Relaxed surfaces of MgRh3 (Pm-3m)

Miller indices refer to the conventional cell with roughly a = 3.9 Å. A slab's termination, or an adsorbate's site, needn't be the most stable one. Unless it was free, the lattice is the bulk crystal's, which may come from another functional.

A (111) slab (4 Mg and 12 Rh atoms), relaxed in r2SCAN:
16
Lattice="5.4363 0 0 2.7182 4.708 0 0 0 20.9981" pbc="T T F"
Mg 0 0 7.012
Rh 4.092 2.362 7.258
Rh 6.781 2.362 7.258
Rh 5.436 4.691 7.258
Rh 1.336 0.771 9.383
Rh 4.1 0.771 9.383
Rh 2.718 3.165 9.383
Mg 5.436 3.139 9.45
Mg 2.718 1.569 11.548
Rh 5.436 1.543 11.615
Rh 4.054 3.937 11.615
Rh 6.818 3.937 11.615
Rh 2.718 0.017 13.74
Rh 1.373 2.346 13.74
Rh 4.063 2.346 13.74
Mg 0 0 13.986

A (111) slab with H added as an adsorbate (1 H, 4 Mg and 12 Rh atoms), relaxed in r2SCAN with the first 8 atoms held:
17
Lattice="5.4363 0 0 2.7182 4.708 0 0 0 20.9981" pbc="T T F"
Mg 0 0 5.762
Rh 4.092 2.362 6.008
Rh 6.781 2.362 6.008
Rh 5.436 4.691 6.008
Rh 1.336 0.771 8.133
Rh 4.1 0.771 8.133
Rh 2.718 3.165 8.133
Mg 5.436 3.139 8.2
Mg 2.718 1.569 10.273
Rh 5.436 1.544 10.361
Rh 4.055 3.936 10.361
Rh 6.817 3.936 10.361
Rh 2.718 0.044 12.513
Rh 1.397 2.332 12.513
Rh 4.039 2.332 12.513
Mg 0 0 12.712
H 5.436 3.139 13.376

A (111) slab with H added as an adsorbate (1 H, 4 Mg and 12 Rh atoms), relaxed in r2SCAN with the first 8 atoms held:
17
Lattice="5.4363 0 0 2.7182 4.708 0 0 0 20.9981" pbc="T T F"
Mg 0 0 5.762
Rh 4.092 2.362 6.008
Rh 6.781 2.362 6.008
Rh 5.436 4.691 6.008
Rh 1.336 0.771 8.133
Rh 4.1 0.771 8.133
Rh 2.718 3.165 8.133
Mg 5.436 3.139 8.2
Rh 5.434 1.541 10.343
Mg 2.717 1.569 10.339
Rh 4.052 3.935 10.343
Rh 6.808 3.931 10.346
Rh 4.105 2.37 12.514
Rh 6.754 2.361 12.519
Rh 5.422 4.669 12.519
Mg 8.138 4.699 12.703
H 2.716 1.568 13.379
